Relaxed structures from a DFT study of these cases:
- an inhibitor layer of aniline (bound by aniline + OH* → C6H6N* + H2O) on a disordered RuO2 layer on Ru(0001), with 3.8 OH per nm² (a model of ruthenium's native oxide)
- a full inhibitor layer of aniline (bound by aniline + OH* → C6H6N* + H2O) on a disordered RuO2 layer on Ru(0001), with 3.8 OH per nm² (a model of ruthenium's native oxide)

They can include metastable forms and reference structures, such as a clean host or a free molecule. Learned potentials proposed many of the starting structures, and made any amorphous part.

A slab (C30H31N5O30Ru91, net moment 3.5 μB), relaxed in r2SCAN+rVV10 with the first 25 atoms held:
187
Lattice="13.485 0 0 -6.7425 11.6784 0 0 0 30" pbc="T T F"
Ru 1.348 0.779 6
Ru 4.045 0.779 6
Ru 6.742 0.779 6
Ru 9.439 0.779 6
Ru 12.136 0.779 6
Ru 0 3.114 6
Ru 2.697 3.114 6
Ru 5.394 3.114 6
Ru 8.091 3.114 6
Ru 10.788 3.114 6
Ru -1.349 5.45 6
Ru 1.348 5.45 6
Ru 4.045 5.45 6
Ru 6.742 5.45 6
Ru 9.439 5.45 6
Ru -2.697 7.786 6
Ru 0 7.786 6
Ru 2.697 7.786 6
Ru 5.394 7.786 6
Ru 8.091 7.786 6
Ru -4.046 10.121 6
Ru -1.349 10.121 6
Ru 1.348 10.121 6
Ru 4.045 10.121 6
Ru 6.742 10.121 6
Ru 5.377 1.555 8.041
Ru -1.351 3.9 8.042
Ru 1.34 3.897 8.023
Ru 4.029 3.904 8.04
Ru 6.742 3.874 8.035
Ru 9.428 3.877 8.01
Ru -2.677 6.228 8.026
Ru -0.023 6.247 8.036
Ru 2.723 6.243 8.045
Ru 8.086 6.248 8.046
Ru -1.356 8.566 8.043
Ru 1.356 8.569 8.033
Ru 6.744 8.556 8.03
Ru -5.376 10.916 8.042
Ru -2.707 10.907 8.036
Ru -0.002 10.893 8.049
Ru 0.005 1.541 8.076
Ru 8.102 1.547 8.075
Ru 10.799 1.534 8.06
Ru 2.678 1.564 8.078
Ru 5.403 6.228 8.061
Ru -4.044 8.551 8.059
Ru 4.081 8.588 8.089
Ru 2.713 10.873 8.079
Ru 5.393 10.915 8.072
Ru 9.447 5.435 10.03
Ru 1.336 5.52 10.021
Ru 6.682 0.753 10.108
Ru 5.428 3.071 10.095
Ru 10.706 3.055 10.057
Ru -0.044 3.184 10.073
Ru 2.586 3.168 10.146
Ru 6.78 5.371 10.082
Ru 4.089 5.466 10.131
Ru -2.7 7.726 10.107
Ru -0.021 7.808 10.102
Ru 2.772 7.794 10.115
Ru 1.251 10.041 10.13
Ru -3.964 10.072 10.12
Ru -1.303 10.15 10.119
Ru 6.821 10.211 10.057
Ru 1.328 0.816 10.188
Ru 9.46 0.827 10.176
Ru 12.181 0.848 10.217
Ru 4.028 0.868 10.157
Ru 8.097 3.026 10.181
Ru -1.308 5.46 10.194
Ru 5.423 7.702 10.191
Ru 8.157 7.783 10.162
Ru 4.234 10.072 10.289
O 2.579 10.76 11.396
O 9.463 2.381 11.628
O -0.732 4.239 11.753
O 9.528 5.098 11.932
O -2.928 9.827 11.896
O 6.483 0.751 12.023
O 1.14 6.03 11.981
O 4.011 1.381 12.077
O 2.236 3.408 12.117
O 6.912 4.846 12.082
O 2.946 7.967 12.099
O 1.322 0.993 12.241
O 11.994 1.224 12.174
O 5.619 7.452 12.161
O 8.386 7.606 12.208
Ru 6.815 8.959 12.248
O 5.065 10.003 12.234
Ru 4.167 3.319 12.333
O 4.05 5.334 12.253
Ru 6.646 2.739 12.372
Ru 6.482 11.437 12.394
Ru -3.886 11.552 12.456
Ru -0.325 7.421 12.617
Ru 1.594 9.349 12.63
Ru -2.174 5.441 12.748
Ru -3.05 7.977 12.682
Ru -0.939 10.475 12.706
O -5.455 10.317 12.939
Ru 0.852 4.473 13.12
Ru 8.221 5.77 13.251
Ru 5.71 5.876 13.342
Ru 2.597 6.399 13.262
O -1.422 8.684 13.516
Ru 9.123 2.911 13.59
O 5.424 3.777 13.734
O 10.91 3.753 13.656
O 0.66 10.617 13.668
H 7.589 0.904 13.844
O -0.549 5.787 13.781
O 1.201 7.823 13.802
O 0.112 2.97 13.895
O -3.444 6.462 13.867
O 7.438 1.857 14.025
H 4.408 7.922 14.048
N -2.491 11.309 13.996
Ru 11.974 2.085 14.141
H 4.639 0.542 14.245
O 10.117 1.49 14.228
N 12.581 0.094 14.414
N 4.283 6.965 14.39
H -4.382 9.44 14.439
H 4.966 11.241 14.419
H 2.994 4.122 14.543
O 8.33 4.262 14.518
O 7.015 6.658 14.484
N 2.235 4.808 14.596
C -2.635 10.487 15.137
H 1.315 1.283 15.218
C -3.589 9.466 15.18
C 6.629 11.388 15.51
H 10.651 4.648 15.614
H 0.651 6.67 15.723
C 1.028 0.447 15.847
C 4.176 6.988 15.805
H 3.042 8.815 15.805
C 1.729 4.819 15.917
H 5.366 9.728 16.049
N 11.975 2.339 16.051
H 5.252 5.154 16.103
H -0.969 11.399 16.147
H -4.348 7.78 16.235
C -3.599 8.563 16.234
C -1.725 10.62 16.19
C 6.242 10.311 16.314
H 2.717 2.977 16.404
C 0.886 5.835 16.37
C 3.493 8.04 16.42
H 12.516 1.61 16.511
C 10.626 4.285 16.63
C 4.714 5.966 16.582
C 2.044 3.751 16.761
C 1.728 0.135 17.004
C 11.305 3.097 16.963
C -1.748 9.716 17.241
H 2.607 0.711 17.269
H 9.4 5.876 17.326
C -2.672 8.672 17.26
C 6.954 10.005 17.463
C 9.943 4.983 17.607
C 0.354 5.759 17.648
C 3.36 8.072 17.799
C -5.422 10.765 17.822
C 1.506 3.685 18.036
C 4.565 5.999 17.962
H -0.308 6.546 17.989
H -1.023 9.815 18.041
H -2.673 7.959 18.076
H 6.632 9.17 18.076
C 11.306 2.67 18.313
H 2.824 8.891 18.265
C 0.655 4.689 18.484
H 11.843 1.762 18.572
H 4.98 5.196 18.559
C 3.892 7.049 18.577
H 1.749 2.847 18.679
H -4.864 10.529 18.719
C 9.937 4.548 18.93
C 10.633 3.389 19.278
H 0.224 4.636 19.477
H 9.393 5.102 19.685
H 3.776 7.065 19.653
H 10.639 3.044 20.305
